Relaxed structures from a DFT study of these cases:
- the reaction Hf(tfac)3* + Htfac(g) → Hf(tfac)4* + H* (on O) (tfac = trifluoroacetylacetonate) at a top Hf atom (originally bonded to 6 O) on bare monoclinic HfO2(-111)
- the reaction Hf(tfac)4* + 4 H* (on O) → Hf vacancy holding 4 H + Hf(tfac)4(g) (tfac = trifluoroacetylacetonate) at a top Hf atom (originally bonded to 6 O) on bare monoclinic HfO2(-111)
- the reaction Hf* + 4 Htfac(g) → Hf vacancy holding 4 H + Hf(tfac)4(g) (tfac = trifluoroacetylacetonate) at a top Hf atom (originally bonded to 6 O) on bare monoclinic HfO2(-111)
- the etch reaction HfO2(s) + 4 Htfac(g) → Hf(tfac)4(g) + 2 H2O(g) (tfac = trifluoroacetylacetonate) of bulk HfO2 (P21/c)
- a top Hf atom (originally bonded to 6 O) carrying 3 tfac (the surface has 3 H on its O atoms; tfac = trifluoroacetylacetonate) on bare monoclinic HfO2(-111)
- a top Hf atom (originally bonded to 6 O) carrying 4 tfac (the surface has 4 H on its O atoms; tfac = trifluoroacetylacetonate) on bare monoclinic HfO2(-111)

They can include metastable forms and reference structures, such as a clean host or a free molecule. Learned potentials proposed many of the starting structures, and made any amorphous part.

A slab (C20F12H20Hf36O80), relaxed in r2SCAN+rVV10 with the first 36 atoms held:
168
Lattice="11.8704 0 0 -4.9449 11.0328 0 0 0 27.5" pbc="T T F"
O 7.925 3.174 6
O 2.319 6.852 6
O -3.286 10.529 6
O 10.59 0.415 6.448
O 4.985 4.093 6.448
O -0.62 7.771 6.448
O 4.385 0.5 6.553
O -1.22 4.177 6.553
O 5.045 7.855 6.553
O 8.164 0.628 6.949
Hf 9.442 2.306 6.904
O 2.559 4.306 6.949
Hf 3.837 5.984 6.904
O -3.046 7.983 6.949
Hf -1.768 9.662 6.904
O 1.771 1.988 7.136
O 8.036 5.665 7.136
O 2.431 9.343 7.136
Hf 3.791 2.556 7.16
Hf -1.815 6.234 7.16
Hf 4.451 9.911 7.16
Hf 6.25 0.095 7.445
Hf 0.579 0.316 7.425
Hf 0.645 3.773 7.445
Hf 6.844 3.994 7.425
Hf 6.91 7.45 7.445
Hf 1.239 7.671 7.425
O 5.826 2.099 7.943
O 0.221 5.776 7.943
O 6.486 9.454 7.943
O -0.571 2.208 8.154
O 5.695 5.886 8.154
O 0.089 9.564 8.154
O 8.513 3.061 8.492
O 2.908 6.738 8.492
O -2.697 10.416 8.492
O 3.731 2.895 9.126
O -1.867 6.586 9.146
O 4.403 10.25 9.122
O 6.632 0.183 9.489
O 1.025 3.856 9.498
O 7.312 7.532 9.5
O 0.231 0.262 9.727
O 6.493 3.942 9.744
O 0.885 7.62 9.736
Hf 5.48 2.019 10.029
Hf 6.17 9.363 10.032
Hf -0.144 5.713 10.062
O 4.193 0.436 10.184
Hf -0.296 2.237 10.25
O -1.389 4.098 10.214
O 4.884 7.781 10.199
Hf 5.992 5.918 10.27
Hf 0.376 9.597 10.256
Hf 8.535 3.552 10.532
Hf 2.937 7.213 10.483
Hf -2.683 10.871 10.5
O 9.643 1.684 10.596
O 4.035 5.346 10.566
O -1.55 9.033 10.6
Hf 8.375 0.087 10.724
Hf 2.763 3.77 10.725
Hf -2.824 7.435 10.797
O 8.041 5.536 11.049
O 2.44 9.19 11.027
O 1.725 1.844 11.064
O 7.206 1.913 11.275
O 1.614 5.6 11.277
O -3.976 9.27 11.296
O 4.492 2.872 11.634
O 5.178 10.243 11.599
O -1.1 6.519 11.708
O 0.487 10.194 12.219
O -0.257 2.666 12.317
O 6.003 6.334 12.276
O 8.746 3.594 12.645
O 3.245 7.251 12.597
O -2.436 10.966 12.638
H -1.06 3.018 12.736
O 8.079 0.026 12.809
O 2.417 3.698 12.818
O -3.176 7.353 12.904
Hf 1.443 1.749 13.281
Hf 7.598 2.052 13.317
Hf 7.683 5.445 13.35
Hf 2.048 5.703 13.321
Hf 2.096 9.153 13.283
Hf -3.578 9.367 13.45
O 0.89 7.491 13.528
Hf 4.453 3.241 13.597
O 6.429 3.82 13.616
Hf 5.145 10.492 13.567
O 0.191 0.145 13.688
Hf -1.14 6.963 13.737
O 6.326 8.791 13.66
O 5.71 1.514 13.822
Hf 5.076 7.147 13.839
Hf -0.487 10.861 13.796
O -1.521 8.993 13.922
O 0.229 5.264 14.187
O 3.858 5.287 14.237
O 3.281 1.679 14.295
O 3.917 9.015 14.323
O 9.334 1.344 14.423
H 0.114 4.339 14.519
O 9.381 5.539 14.657
O 1.029 9.992 14.727
O 6.565 6.3 14.753
H 9.847 1.992 14.933
O 0.607 2.715 14.867
O -3.517 9.329 15.63
H 0.894 2.518 15.761
O -1.285 7.286 15.969
H 5.879 2.421 16.095
O 7.591 4.243 16.337
H 4.524 3.591 16.352
H 1.193 8.674 16.367
O 9.859 3.229 16.501
C -2.789 9.781 16.549
C 5.485 3.216 16.725
Hf -2.388 5.384 16.681
C -0.797 8.244 16.683
H 9.46 0.663 16.831
F 0.317 0.201 16.916
F 2.286 1.107 16.918
C 6.457 4.347 16.87
F 5.591 8.573 16.912
C -1.535 9.395 17.004
O -0.27 5.036 17.122
C 0.609 8.138 17.13
O 7.97 6.775 17.183
H 0.917 7.098 17.176
C 1.588 0 17.259
F 2.434 4.744 17.27
C 10.349 2.512 17.431
C 6.021 5.485 17.584
C 6.771 6.635 17.573
C 9.654 1.231 17.742
H 5.262 2.806 17.715
H -1.08 10.055 17.734
C 0.229 4.107 17.82
H 5.017 5.505 17.98
C 6.096 7.94 17.992
C -0.366 2.903 18.138
H 0.775 8.644 18.08
H 8.678 1.507 18.153
C 1.642 4.423 18.313
H 10.192 0.621 18.463
O -1.689 6.673 18.459
O 8.849 4.385 18.571
F 6.964 8.779 18.578
F -3.295 10.946 18.601
H 0.105 2.222 18.83
F 5.081 7.745 18.847
F 2.218 3.401 18.96
F 1.632 5.479 19.145
C -2.106 6.878 19.627
C 8.557 4.792 19.732
F 6.777 3.232 19.899
H -2.181 8.963 19.938
H -0.567 8.274 20.1
C 8.882 6.003 20.301
C -1.619 8.109 20.328
C 7.834 3.73 20.564
F 8.667 2.7 20.809
H 8.567 6.226 21.309
H -1.767 8.059 21.404
F 7.394 4.187 21.742

A slab (C20F12H20Hf36O80), relaxed in r2SCAN+rVV10 with the first 36 atoms held:
168
Lattice="11.8704 0 0 -4.9449 11.0328 0 0 0 27.5" pbc="T T F"
O 7.925 3.174 6
O 2.319 6.852 6
O -3.286 10.529 6
O 10.59 0.415 6.448
O 4.985 4.093 6.448
O -0.62 7.771 6.448
O 4.385 0.5 6.553
O -1.22 4.177 6.553
O 5.045 7.855 6.553
O 8.164 0.628 6.949
Hf 9.442 2.306 6.904
O 2.559 4.306 6.949
Hf 3.837 5.984 6.904
O -3.046 7.983 6.949
Hf -1.768 9.662 6.904
O 1.771 1.988 7.136
O 8.036 5.665 7.136
O 2.431 9.343 7.136
Hf 3.791 2.556 7.16
Hf -1.815 6.234 7.16
Hf 4.451 9.911 7.16
Hf 6.25 0.095 7.445
Hf 0.579 0.316 7.425
Hf 0.645 3.773 7.445
Hf 6.844 3.994 7.425
Hf 6.91 7.45 7.445
Hf 1.239 7.671 7.425
O 5.826 2.099 7.943
O 0.221 5.776 7.943
O 6.486 9.454 7.943
O -0.571 2.208 8.154
O 5.695 5.886 8.154
O 0.089 9.564 8.154
O 8.513 3.061 8.492
O 2.908 6.738 8.492
O -2.697 10.416 8.492
O 3.73 2.892 9.126
O -1.864 6.578 9.144
O 4.396 10.261 9.124
O 6.634 0.182 9.493
O 1.022 3.853 9.497
O 7.31 7.529 9.498
O 0.234 0.263 9.721
O 6.491 3.938 9.744
O 0.889 7.619 9.738
Hf 5.496 2.019 10.047
Hf 6.158 9.371 10.022
Hf -0.142 5.701 10.058
O 4.202 0.434 10.193
Hf -0.298 2.235 10.243
O -1.392 4.095 10.233
O 4.886 7.782 10.2
Hf 5.99 5.912 10.26
Hf 0.383 9.596 10.259
Hf 2.936 7.219 10.481
Hf -2.673 10.869 10.49
O 9.645 1.682 10.59
Hf 8.522 3.524 10.551
O 4.032 5.352 10.558
O -1.55 9.026 10.591
Hf 2.769 3.771 10.721
Hf 8.355 0.107 10.757
Hf -2.825 7.431 10.778
O 8.042 5.523 11.046
O 2.451 9.198 11.036
O 1.73 1.837 11.066
O 7.209 1.915 11.302
O 1.615 5.596 11.275
O -3.974 9.273 11.283
O 4.479 2.889 11.628
O 5.171 10.255 11.586
O -1.091 6.523 11.704
O 0.478 10.152 12.226
O -0.252 2.65 12.306
O 6.002 6.314 12.265
O 3.247 7.247 12.592
O -2.408 10.957 12.629
H -1.067 2.987 12.713
O 8.737 3.594 12.682
O 2.408 3.694 12.827
O 8.073 0.035 12.868
O -3.171 7.34 12.875
Hf 1.454 1.731 13.256
Hf 7.674 5.438 13.312
Hf 2.049 5.701 13.317
Hf 2.101 9.15 13.3
Hf -3.574 9.347 13.411
Hf 7.633 2.064 13.482
O 0.891 7.478 13.503
Hf 5.165 10.466 13.543
Hf 4.451 3.233 13.6
O 6.412 3.833 13.614
O 6.338 8.76 13.609
O 0.234 0.105 13.702
O 5.658 1.5 13.713
Hf -1.121 6.98 13.706
Hf 5.07 7.136 13.82
Hf -0.48 10.856 13.799
O -1.537 8.974 13.953
O 0.229 5.267 14.206
O 3.857 5.299 14.237
O 9.609 1.365 14.253
O 3.235 1.691 14.339
O 3.941 8.994 14.337
H 0.096 4.322 14.469
H 10.283 1.962 14.614
O -2.478 5.576 14.654
O 6.57 6.301 14.746
O 1.003 9.938 14.723
O 0.487 2.676 14.821
O -3.553 9.161 15.608
O 7.455 2.188 15.664
H 0.855 2.592 15.704
O -1.19 7.282 16.076
H 0.544 0.307 16.44
C 6.472 2.312 16.433
O 9.864 3.29 16.506
C -2.912 9.807 16.468
F 4.793 0.646 16.561
H 9.39 0.782 16.614
H 2.219 0.887 16.605
Hf -2.274 5.404 16.626
O 7.628 4.845 16.69
C 5.775 3.46 16.791
C 1.507 0.109 16.905
F 2.483 4.697 16.933
C 6.386 4.726 16.872
H 4.609 5.893 16.89
C -0.945 8.278 16.859
F 6.862 0.048 16.984
C 5.984 1.021 17.102
F 1.301 7.535 17.13
C -1.687 9.404 17.073
O -0.221 5.087 17.181
H 6.112 6.811 17.181
C 10.466 2.496 17.287
H 4.828 3.339 17.303
C 5.584 5.883 17.377
C 9.854 1.159 17.524
C 0.355 4.088 17.708
O -3.082 6.966 17.846
C 0.273 8.081 17.774
H -1.293 10.09 17.806
H 10.558 0.447 17.95
C -0.186 2.84 17.913
H 1.433 0.152 17.994
C 1.824 4.34 18.051
H 9.045 1.31 18.249
H 7.046 8.777 18.305
F 0.693 9.214 18.35
F 5.742 1.204 18.418
H 0.361 2.098 18.47
F 2.436 3.24 18.536
H 5.414 5.763 18.453
O 9.428 4.542 18.715
F -0.087 7.255 18.788
F 1.979 5.315 18.95
C 8.188 7.103 18.955
C 7.547 8.431 19.211
H -3.537 9.153 19.451
C 8.773 4.89 19.727
C 8.125 6.099 19.93
H 6.844 8.395 20.04
F 7.995 2.751 20.334
C 8.7 3.799 20.803
H 7.596 6.278 20.852
F 9.926 3.355 21.112
F 8.113 4.21 21.935

A slab (C20F12H20Hf36O80), relaxed in r2SCAN+rVV10 with the first 36 atoms held:
168
Lattice="11.8704 0 0 -4.9449 11.0328 0 0 0 27.5" pbc="T T F"
O 7.925 3.174 6
O 2.319 6.852 6
O -3.286 10.529 6
O 10.59 0.415 6.448
O 4.985 4.093 6.448
O -0.62 7.771 6.448
O 4.385 0.5 6.553
O -1.22 4.177 6.553
O 5.045 7.855 6.553
O 8.164 0.628 6.949
Hf 9.442 2.306 6.904
O 2.559 4.306 6.949
Hf 3.837 5.984 6.904
O -3.046 7.983 6.949
Hf -1.768 9.662 6.904
O 1.771 1.988 7.136
O 8.036 5.665 7.136
O 2.431 9.343 7.136
Hf 3.791 2.556 7.16
Hf -1.815 6.234 7.16
Hf 4.451 9.911 7.16
Hf 6.25 0.095 7.445
Hf 0.579 0.316 7.425
Hf 0.645 3.773 7.445
Hf 6.844 3.994 7.425
Hf 6.91 7.45 7.445
Hf 1.239 7.671 7.425
O 5.826 2.099 7.943
O 0.221 5.776 7.943
O 6.486 9.454 7.943
O -0.571 2.208 8.154
O 5.695 5.886 8.154
O 0.089 9.564 8.154
O 8.513 3.061 8.492
O 2.908 6.738 8.492
O -2.697 10.416 8.492
O 3.719 2.92 9.128
O -1.862 6.593 9.139
O 4.395 10.234 9.122
O 6.631 0.169 9.484
O 1.03 3.849 9.497
O 7.31 7.522 9.505
O 0.251 0.274 9.713
O 6.495 3.95 9.743
O 0.892 7.623 9.741
Hf 5.479 2.027 10.031
Hf 6.154 9.361 10.026
Hf -0.121 5.704 10.076
O 4.195 0.439 10.163
Hf -0.296 2.238 10.227
O -1.382 4.09 10.228
O 4.877 7.779 10.232
Hf 5.986 5.924 10.276
Hf 0.389 9.6 10.258
O 9.638 1.669 10.517
Hf 8.529 3.489 10.509
Hf 2.909 7.182 10.523
Hf -2.676 10.888 10.482
O 4.05 5.35 10.577
O -1.544 9.051 10.617
Hf 8.357 0.107 10.731
Hf 2.741 3.813 10.756
Hf -2.808 7.453 10.769
O 1.725 1.868 11.104
O 8.087 5.496 11.055
O 2.451 9.183 11.063
O 7.193 1.911 11.269
O 1.61 5.593 11.322
O -3.97 9.291 11.281
O 4.437 2.853 11.62
O 5.212 10.301 11.576
O -1.103 6.536 11.667
O 0.506 10.253 12.212
O -0.312 2.555 12.293
O 6.101 6.396 12.276
O 8.83 3.477 12.631
O 3.284 7.205 12.64
O -2.445 11.012 12.611
H -1.143 2.888 12.675
O 8.106 0.08 12.805
O 2.376 3.727 12.889
O -3.148 7.376 12.886
Hf 1.457 1.77 13.247
Hf 7.825 5.353 13.175
O 0.891 7.529 13.338
Hf 2.103 9.166 13.286
O 6.463 3.868 13.396
Hf -3.559 9.378 13.416
Hf 7.639 2.038 13.468
Hf 5.198 10.497 13.541
Hf 4.49 3.257 13.551
Hf 2.116 5.701 13.633
O 6.356 8.772 13.619
Hf -1.078 7.058 13.666
O 0.262 0.154 13.822
Hf 5.056 7.171 13.772
Hf -0.484 10.901 13.782
O 5.709 1.559 13.859
O -1.533 9.078 13.945
O 4.183 5.247 14.034
O 3.973 9.053 14.197
O 3.248 1.683 14.316
O -2.288 5.369 14.283
O 0.212 5.404 14.394
O 9.391 1.173 14.552
O 1.019 10.003 14.733
O 0.103 2.727 14.846
O 6.744 6.263 14.82
H -0.13 1.934 15.343
H 7.27 6.888 15.338
H 9.604 1.502 15.434
O 2.7 6.977 15.38
O 7.776 2.893 15.502
O 2.297 4.275 15.491
Hf -1.033 4.372 15.505
O -3.688 8.91 15.554
O -1.223 7.302 15.866
H 6.578 0.768 16.371
H 5.254 1.906 16.443
F 5.184 8.005 16.413
C 3.235 6.735 16.512
C 7.176 2.818 16.61
C 2.79 4.343 16.634
H 0.965 8.825 16.649
C -3.158 9.397 16.597
F 1.175 0.66 16.688
C -0.987 8.169 16.745
H 3.025 2.239 16.791
O 10.337 2.606 16.84
O 9.213 5.024 16.817
C 6.236 1.677 16.869
F 3.376 9.081 16.98
C 4.003 7.919 17.103
F 6.548 10.252 17.108
C 3.307 5.545 17.188
C -1.936 9.137 17.174
O -0.012 4.877 17.31
C 0.372 8.216 17.347
C -4.016 10.488 17.265
H 0.803 7.218 17.375
C 2.847 3.087 17.451
C 7.33 3.795 17.619
C 8.242 4.837 17.589
F 9.002 0.619 17.823
H 6.114 1.508 17.938
H 1.87 2.92 17.916
F 7.469 7.022 18.024
H -1.676 9.715 18.05
C 10.341 2.56 18.101
H 3.804 5.516 18.146
H 3.597 3.142 18.24
H 0.39 8.692 18.328
F 4.329 7.759 18.392
H 6.672 3.734 18.472
C -0.172 4.559 18.533
C 8.063 5.968 18.615
F -3.773 10.632 18.576
C 9.622 1.359 18.741
C -0.926 3.457 18.968
F -2.622 6.39 19.09
H 1.499 5.692 19.198
F 10.489 0.577 19.402
C 0.501 5.424 19.547
F 8.703 1.768 19.638
H -0.069 6.353 19.636
F 7.308 5.624 19.67
H -1.004 3.271 20.029
H 0.551 4.949 20.524

A slab (C20F12H20Hf36O80), relaxed in r2SCAN+rVV10 with the first 36 atoms held:
168
Lattice="11.8704 0 0 -4.9449 11.0328 0 0 0 27.5" pbc="T T F"
O 7.925 3.174 6
O 2.319 6.852 6
O -3.286 10.529 6
O 10.59 0.415 6.448
O 4.985 4.093 6.448
O -0.62 7.771 6.448
O 4.385 0.5 6.553
O -1.22 4.177 6.553
O 5.045 7.855 6.553
O 8.164 0.628 6.949
Hf 9.442 2.306 6.904
O 2.559 4.306 6.949
Hf 3.837 5.984 6.904
O -3.046 7.983 6.949
Hf -1.768 9.662 6.904
O 1.771 1.988 7.136
O 8.036 5.665 7.136
O 2.431 9.343 7.136
Hf 3.791 2.556 7.16
Hf -1.815 6.234 7.16
Hf 4.451 9.911 7.16
Hf 6.25 0.095 7.445
Hf 0.579 0.316 7.425
Hf 0.645 3.773 7.445
Hf 6.844 3.994 7.425
Hf 6.91 7.45 7.445
Hf 1.239 7.671 7.425
O 5.826 2.099 7.943
O 0.221 5.776 7.943
O 6.486 9.454 7.943
O -0.571 2.208 8.154
O 5.695 5.886 8.154
O 0.089 9.564 8.154
O 8.513 3.061 8.492
O 2.908 6.738 8.492
O -2.697 10.416 8.492
O 3.738 2.903 9.133
O -1.874 6.58 9.149
O 4.4 10.234 9.118
O 6.627 0.184 9.485
O 1.032 3.86 9.5
O 7.306 7.525 9.508
O 0.238 0.265 9.727
O 6.497 3.951 9.738
O 0.87 7.608 9.728
Hf 5.496 2.021 10.039
Hf 6.159 9.376 10.043
Hf -0.15 5.708 10.067
O 4.198 0.444 10.186
Hf -0.286 2.238 10.249
O -1.389 4.095 10.207
O 4.886 7.777 10.237
Hf 0.375 9.596 10.25
Hf 5.985 5.92 10.279
Hf 8.535 3.527 10.514
Hf 2.922 7.208 10.47
Hf -2.678 10.879 10.504
O 9.65 1.683 10.575
O 4.034 5.35 10.567
O -1.555 9.032 10.592
Hf 8.37 0.093 10.713
Hf 2.768 3.764 10.738
Hf -2.821 7.445 10.796
O 2.42 9.175 10.996
O 1.744 1.852 11.065
O 8.039 5.525 11.068
O 7.231 1.924 11.27
O 1.614 5.599 11.288
O -3.979 9.271 11.296
O 4.52 2.894 11.649
O 5.174 10.268 11.601
O -1.114 6.514 11.715
O 0.462 10.184 12.213
O -0.248 2.658 12.295
O 6.005 6.28 12.324
O 8.764 3.608 12.629
O 3.242 7.26 12.586
O -2.426 10.967 12.635
H -1.046 2.974 12.749
O 3.063 11.013 12.744
O 2.431 3.704 12.851
O -3.196 7.343 12.905
Hf 1.451 1.761 13.298
Hf 7.763 5.362 13.262
Hf 2.042 5.699 13.334
Hf 2.066 9.161 13.268
Hf 7.7 2.001 13.391
Hf -3.602 9.376 13.432
O 0.878 7.479 13.515
Hf 4.512 3.239 13.611
Hf 5.09 10.574 13.592
O 0.198 0.146 13.66
O 6.481 3.851 13.72
Hf -1.152 6.975 13.75
O 6.312 8.777 13.696
O 5.751 1.516 13.831
Hf 4.999 7.211 13.772
Hf -0.49 10.879 13.794
O -1.533 8.994 13.92
O 0.226 5.252 14.187
O 3.888 5.342 14.235
O 3.313 1.692 14.286
O 3.893 9.013 14.305
O 9.324 1.287 14.352
H 0.133 4.315 14.507
O 9.322 5.559 14.678
O 1.013 9.982 14.722
O 6.572 6.356 14.846
O 0.577 2.682 14.878
H -0.297 2.336 15.098
H 7.109 6.932 15.406
O -3.552 9.197 15.609
O -1.293 7.268 15.98
H 5.824 2.477 16.161
H 4.509 3.702 16.368
O 7.543 4.279 16.41
H 1.164 8.629 16.358
O 9.802 3.272 16.507
C -2.85 9.715 16.517
F 0.299 0.226 16.651
H 9.39 0.747 16.655
Hf -2.375 5.367 16.727
C -0.829 8.236 16.7
C 5.429 3.275 16.787
F 2.293 1.011 16.989
C 6.438 4.363 16.988
C -1.595 9.372 17.004
F 2.419 4.716 17.148
O -0.274 5.007 17.104
C 0.575 8.152 17.155
C -3.453 10.981 17.167
O 7.959 6.776 17.267
H 0.875 7.115 17.271
C 10.315 2.5 17.378
C 9.617 1.21 17.618
F 6.053 8.806 17.6
C 0.238 4.041 17.75
H -1.161 10.061 17.718
H 5.13 2.863 17.755
C 6.063 5.459 17.816
C 6.825 6.593 17.84
H 8.657 1.458 18.082
C -0.37 2.844 18.06
H 0.745 8.725 18.065
C 1.667 4.335 18.198
H 10.172 0.536 18.265
H 5.108 5.441 18.318
O -1.657 6.646 18.48
C 6.293 7.85 18.521
F -3.605 10.823 18.5
O 8.871 4.369 18.609
H 0.124 2.124 18.693
F 2.273 3.295 18.782
F 1.679 5.356 19.08
F 5.155 7.643 19.194
F 7.194 8.348 19.385
C -1.954 6.797 19.693
C 8.709 4.712 19.815
H -1.916 8.892 19.959
F 6.881 3.22 20.055
H -0.352 8.109 20.178
C 9.125 5.877 20.418
C -1.419 8.014 20.382
C 8.02 3.626 20.646
F 8.82 2.549 20.744
H 8.912 6.053 21.46
H -1.591 7.993 21.455
F 7.713 4.023 21.887

A slab (C20F12H20Hf36O80), relaxed in r2SCAN+rVV10 with the first 36 atoms held:
168
Lattice="11.8704 0 0 -4.9449 11.0328 0 0 0 27.5" pbc="T T F"
O 7.925 3.174 6
O 2.319 6.852 6
O -3.286 10.529 6
O 10.59 0.415 6.448
O 4.985 4.093 6.448
O -0.62 7.771 6.448
O 4.385 0.5 6.553
O -1.22 4.177 6.553
O 5.045 7.855 6.553
O 8.164 0.628 6.949
Hf 9.442 2.306 6.904
O 2.559 4.306 6.949
Hf 3.837 5.984 6.904
O -3.046 7.983 6.949
Hf -1.768 9.662 6.904
O 1.771 1.988 7.136
O 8.036 5.665 7.136
O 2.431 9.343 7.136
Hf 3.791 2.556 7.16
Hf -1.815 6.234 7.16
Hf 4.451 9.911 7.16
Hf 6.25 0.095 7.445
Hf 0.579 0.316 7.425
Hf 0.645 3.773 7.445
Hf 6.844 3.994 7.425
Hf 6.91 7.45 7.445
Hf 1.239 7.671 7.425
O 5.826 2.099 7.943
O 0.221 5.776 7.943
O 6.486 9.454 7.943
O -0.571 2.208 8.154
O 5.695 5.886 8.154
O 0.089 9.564 8.154
O 8.513 3.061 8.492
O 2.908 6.738 8.492
O -2.697 10.416 8.492
O 3.727 2.902 9.136
O -1.849 6.584 9.136
O 4.388 10.256 9.12
O 6.635 0.176 9.493
O 1.036 3.858 9.504
O 7.302 7.534 9.497
O 0.235 0.277 9.712
O 0.894 7.615 9.745
O 6.482 3.943 9.752
Hf 6.155 9.378 10.013
Hf 5.48 2.031 10.072
Hf -0.126 5.694 10.053
O 4.201 0.43 10.173
Hf -0.29 2.246 10.245
O -1.392 4.098 10.202
O 4.885 7.778 10.206
Hf 5.97 5.927 10.294
Hf 0.39 9.601 10.253
Hf 8.526 3.499 10.501
Hf 2.941 7.214 10.494
Hf -2.675 10.888 10.484
O 9.651 1.674 10.571
O 4.031 5.352 10.577
O -1.541 9.035 10.59
Hf -2.82 7.47 10.732
Hf 8.349 0.106 10.754
Hf 2.796 3.749 10.765
O 8.049 5.526 10.989
O 1.727 1.845 11.079
O 2.447 9.19 11.051
O -3.978 9.297 11.245
O 7.215 1.911 11.291
O 1.625 5.595 11.298
O 5.156 10.246 11.568
O 4.47 2.847 11.674
O -1.099 6.509 11.693
O 0.487 10.188 12.22
O -0.241 2.702 12.304
O 5.991 6.301 12.339
O 8.785 3.581 12.608
O 3.298 7.26 12.638
O -2.404 10.942 12.602
H -1.064 3.034 12.699
O -3.18 7.379 12.798
O 8.07 0.05 12.867
O 2.423 3.695 12.892
Hf 7.745 5.377 13.102
Hf 1.451 1.736 13.262
Hf 2.062 5.714 13.325
Hf 2.088 9.163 13.303
Hf -3.581 9.355 13.379
Hf 7.645 2.086 13.47
O 6.441 3.844 13.491
O 0.888 7.489 13.455
Hf 5.166 10.452 13.52
O 0.211 0.117 13.586
O 6.326 8.721 13.608
Hf 4.478 3.243 13.747
Hf -1.138 6.969 13.664
O 5.716 1.499 13.837
Hf -0.495 10.864 13.785
Hf 5.047 7.15 13.977
O -1.561 8.97 13.974
O 9.639 1.333 14.248
O 3.876 5.328 14.238
O 3.233 1.611 14.311
O 0.242 5.326 14.276
O 3.92 9.019 14.322
H 0.031 4.402 14.53
O 9.342 5.582 14.465
H 10.334 1.899 14.624
O 0.977 9.944 14.742
O 6.864 6.24 14.822
O 0.483 2.627 14.876
O -3.81 9.374 15.528
O 7.919 2.751 15.585
H 0.936 2.755 15.713
O 4.863 3.387 15.914
H 6.81 0.507 16.055
O -1.899 7.397 16.14
Hf 8.293 6.003 16.163
O 4.986 7.323 16.183
H 0.505 0.712 16.386
H 3.05 1.658 16.472
C -3.345 9.935 16.55
H 3.456 10.926 16.489
C 8.269 2.019 16.553
F 0.71 7.527 16.558
C 7.658 0.665 16.721
H 3.072 5.751 16.662
C -1.463 8.386 16.834
O 9.687 4.688 17.032
C 4.608 2.983 17.068
C -2.089 9.572 17.11
C -4.179 11.013 17.159
C 3.328 2.251 17.342
O 6.981 4.802 17.269
C 4.667 6.99 17.338
C 9.285 2.375 17.483
H 2.544 2.999 17.505
O 7.635 7.452 17.523
C -0.1 8.096 17.46
H 6.753 10.551 17.48
C 9.949 3.576 17.577
C 3.402 6.229 17.583
F 0.371 4.106 17.74
H 7.357 0.511 17.759
H -1.638 10.225 17.844
H 2.629 6.927 17.914
F 0.509 9.188 17.941
H 1.23 0.462 18.015
H 3.392 1.647 18.246
H 9.601 1.592 18.158
C 5.449 3.239 18.186
C 6.515 4.108 18.217
H 3.536 5.492 18.377
C -0.678 3.662 18.473
F -0.238 7.227 18.48
C 5.452 7.358 18.486
C 6.798 7.596 18.483
F -0.314 2.482 19.002
H 5.172 2.782 19.127
H 4.949 7.366 19.444
F -0.854 4.523 19.477
C 7.159 4.284 19.609
F 8.197 5.123 19.566
C 7.444 8.123 19.776
F 7.397 9.478 19.781
F -3.14 7.781 19.866
F 7.594 3.113 20.105
F 6.269 4.778 20.491
F 6.818 7.704 20.882
